Relaxed crystal structures

Ti2TaTe6 (P-31m), relaxed in r2SCAN+rVV10:
{"group": "P-31m", "cell": {"a": 6.512, "c": 6.72}, "sites": [["Ta", "1a", 0, 0, 0], ["Ti", "2c", "1/3", "2/3", 0], ["Te", "6k", 0.3356, 0, 0.2573]]}

Ta2TeSe3 (Pm), relaxed in r2SCAN+rVV10:
{"group": "Pm", "cell": {"a": 6.093, "b": 3.508, "c": 6.928, "beta": 106.72}, "sites": [["Ta", "1a", 0, 0, 0], ["Ta", "1b", 0.5321, 0.5, -0.0047], ["Te", "1a", 0.4397, 0, 0.2773], ["Se", "1b", 0.9343, 0.5, 0.2538], ["Se", "1a", 0.2688, 0, 0.7633], ["Se", "1b", 0.7738, 0.5, 0.7455]]}

Ti2TaTe2 (I4/mmm), relaxed in PBE:
{"group": "I4/mmm", "cell": {"a": 3.501, "c": 18.711}, "sites": [["Ta", "2a", 0, 0, 0], ["Ti", "4e", 0, 0, 0.4187], ["Te", "4e", 0, 0, 0.1559]]}

TiTaTe (P4/nmm), relaxed in r2SCAN+rVV10:
{"group": "P4/nmm", "origin": 2, "cell": {"a": 3.467, "c": 10.563}, "sites": [["Ta", "2c", 0.25, 0.25, 0.0703], ["Ti", "2c", 0.25, 0.25, 0.7809], ["Te", "2c", 0.25, 0.25, 0.3482]]}

TaNbTe (P4/nmm), relaxed in PBE:
{"group": "P4/nmm", "origin": 2, "cell": {"a": 3.472, "c": 11.236}, "sites": [["Ta", "2c", 0.25, 0.25, 0.068], ["Nb", "2c", 0.25, 0.25, 0.792], ["Te", "2c", 0.25, 0.25, 0.3427]]}

TaNbTe (P4/nmm), relaxed in r2SCAN+rVV10:
{"group": "P4/nmm", "origin": 2, "cell": {"a": 3.462, "c": 10.764}, "sites": [["Ta", "2c", 0.25, 0.25, 0.0707], ["Nb", "2c", 0.25, 0.25, 0.7834], ["Te", "2c", 0.25, 0.25, 0.3527]]}

Ta3NbTe2 (Pmma), relaxed in r2SCAN+rVV10:
{"group": "Pmma", "cell": {"a": 4.884, "b": 4.884, "c": 10.837}, "sites": [["Ta", "2e", 0.25, 0, 0.071], ["Nb", "2e", 0.25, 0, 0.7858], ["Te", "2e", 0.25, 0, 0.3522], ["Ta", "2f", 0.25, 0.5, 0.9301], ["Ta", "2f", 0.25, 0.5, 0.2124], ["Te", "2f", 0.25, 0.5, 0.6487]]}

Ta3WTe2 (Pmma), relaxed in r2SCAN+rVV10:
{"group": "Pmma", "cell": {"a": 4.799, "b": 4.801, "c": 10.991}, "sites": [["W", "2e", 0.25, 0, 0.0707], ["Ta", "2e", 0.25, 0, 0.7946], ["Te", "2e", 0.25, 0, 0.3516], ["Ta", "2f", 0.25, 0.5, 0.9305], ["Ta", "2f", 0.25, 0.5, 0.206], ["Te", "2f", 0.25, 0.5, 0.6504]]}

Ta3VTe2 (Pmma), no spin, relaxed in r2SCAN+rVV10:
{"group": "Pmma", "cell": {"a": 4.83, "b": 4.813, "c": 10.768}, "sites": [["V", "2e", 0.25, 0, 0.0673], ["Ta", "2e", 0.25, 0, 0.7971], ["Te", "2e", 0.25, 0, 0.3458], ["Ta", "2f", 0.25, 0.5, 0.9326], ["Ta", "2f", 0.25, 0.5, 0.2052], ["Te", "2f", 0.25, 0.5, 0.6494]]}

PtTe (R-3m), relaxed in PBE:
{"group": "R-3m", "cell": {"a": 4.016, "c": 20.562}, "sites": [["Pt", "6c", 0, 0, 0.3694], ["Te", "6c", 0, 0, 0.0961]]}

Ta6Te2Se (Pmmn), relaxed in r2SCAN+rVV10:
{"group": "Pmmn", "origin": 2, "cell": {"a": 10.25, "b": 3.432, "c": 10.638}, "sites": [["Ta", "2a", 0.25, 0.25, 0.0696], ["Ta", "4f", 0.5821, 0.25, 0.0728], ["Ta", "2a", 0.25, 0.25, 0.783], ["Ta", "4f", 0.5897, 0.25, 0.7805], ["Se", "2a", 0.25, 0.25, 0.3364], ["Te", "4f", 0.5808, 0.25, 0.3587]]}
